Relaxed crystal structures

Rb2KRhF6 (Fm-3m), relaxed in PBE:
{"group": "Fm-3m", "cell": {"a": 9.066}, "sites": [["Rb", "8c", 0.25, 0.25, 0.25], ["K", "4a", 0, 0, 0], ["Rh", "4b", 0.5, 0.5, 0.5], ["F", "24e", 0.279, 0, 0]]}

KBiF6 (P42/mcm), relaxed in PBE:
{"group": "P4_2/mcm", "cell": {"a": 5.5, "c": 10.157}, "sites": [["K", "2d", 0.5, 0.5, 0.25], ["Bi", "2a", 0, 0, 0], ["F", "4i", 0.2619, 0.2619, 0], ["F", "8o", 0.1866, 0.1866, 0.3602]]}

KBiF6 (Fm-3m), relaxed in PBE:
{"group": "Fm-3m", "cell": {"a": 9.423}, "sites": [["K", "4a", 0, 0, 0], ["Bi", "4b", 0.5, 0.5, 0.5], ["F", "24e", 0.2845, 0, 0]]}

KAlF4 (P4/mbm), relaxed in PBE:
{"group": "P4/mbm", "cell": {"a": 5.132, "c": 6.293}, "sites": [["K", "2c", 0, 0.5, 0.5], ["Al", "2a", 0, 0, 0], ["F", "4e", 0, 0, 0.2842], ["F", "4g", 0.2988, 0.7988, 0]]}

KBF4 (F-43m), relaxed in PBE:
{"group": "F-43m", "cell": {"a": 9.204}, "sites": [["K", "4c", 0.25, 0.25, 0.25], ["B", "4a", 0, 0, 0], ["F", "16e", 0.0887, 0.0887, 0.0887]]}

KBF4 (I-4), relaxed in PBE:
{"group": "I-4", "cell": {"a": 6.378, "c": 4.579}, "sites": [["K", "2c", 0, 0.5, 0.25], ["B", "2a", 0, 0, 0], ["F", "8g", 0.1563, 0.0947, 0.1755]]}

KSiF5 (P63/mmc), relaxed in PBE:
{"group": "P6_3/mmc", "cell": {"a": 7.458, "c": 8.568}, "sites": [["K", "2d", "1/3", "2/3", 0.75], ["Si", "2c", "1/3", "2/3", 0.25], ["F", "4f", "1/3", "2/3", 0.4464], ["F", "6h", 0.4603, 0.9206, 0.25]]}

KGeF5 (P63/mmc), relaxed in PBE:
{"group": "P6_3/mmc", "cell": {"a": 7.661, "c": 8.811}, "sites": [["K", "2d", "1/3", "2/3", 0.75], ["Ge", "2c", "1/3", "2/3", 0.25], ["F", "4f", "1/3", "2/3", 0.4538], ["F", "6h", 0.4666, 0.9332, 0.25]]}

KTiF5 (P63/mmc), relaxed in PBE:
{"group": "P6_3/mmc", "cell": {"a": 7.763, "c": 8.942}, "sites": [["K", "2d", "1/3", "2/3", 0.75], ["Ti", "2c", "1/3", "2/3", 0.25], ["F", "4f", "1/3", "2/3", 0.4576], ["F", "6h", 0.4684, 0.9368, 0.25]]}

KTiF5 (Cmcm), relaxed in PBE:
{"group": "Cmcm", "cell": {"a": 6.454, "b": 13.526, "c": 5.538}, "sites": [["K", "4c", 0, 0.3858, 0.25], ["Ti", "4c", 0, 0.1071, 0.25], ["F", "4a", 0, 0, 0], ["F", "8f", 0, 0.2005, 0.0151], ["F", "8g", 0.2849, 0.0853, 0.25]]}

KSnF5 (P63/mmc), relaxed in PBE:
{"group": "P6_3/mmc", "cell": {"a": 7.953, "c": 9.163}, "sites": [["K", "2d", "1/3", "2/3", 0.75], ["Sn", "2c", "1/3", "2/3", 0.25], ["F", "4f", "1/3", "2/3", 0.4641], ["F", "6h", 0.4751, 0.9502, 0.25]]}

KSnF5 (Cmcm), relaxed in PBE:
{"group": "Cmcm", "cell": {"a": 6.675, "b": 13.777, "c": 5.802}, "sites": [["K", "4c", 0, 0.3842, 0.25], ["Sn", "4c", 0, 0.1087, 0.25], ["F", "4a", 0, 0, 0], ["F", "8f", 0, 0.2083, 0.0098], ["F", "8g", 0.2906, 0.0834, 0.25]]}

KSnF5 (C2221), relaxed in PBE:
{"group": "C222_1", "cell": {"a": 6.245, "b": 16.139, "c": 5.312}, "sites": [["K", "4b", 0, 0.1693, 0.25], ["Sn", "4b", 0, 0.4067, 0.25], ["F", "4a", 0.6065, 0, 0], ["F", "8c", 0.118, 0.321, 0.0213], ["F", "8c", 0.2252, 0.0861, 0.9217]]}

KTiF5 (C2221), relaxed in PBE:
{"group": "C222_1", "cell": {"a": 6.189, "b": 14.57, "c": 5.394}, "sites": [["K", "4b", 0, 0.1412, 0.25], ["Ti", "4b", 0, 0.4013, 0.25], ["F", "4a", 0.5804, 0, 0], ["F", "8c", 0.0828, 0.3144, 0.0243], ["F", "8c", 0.222, 0.085, 0.8666]]}
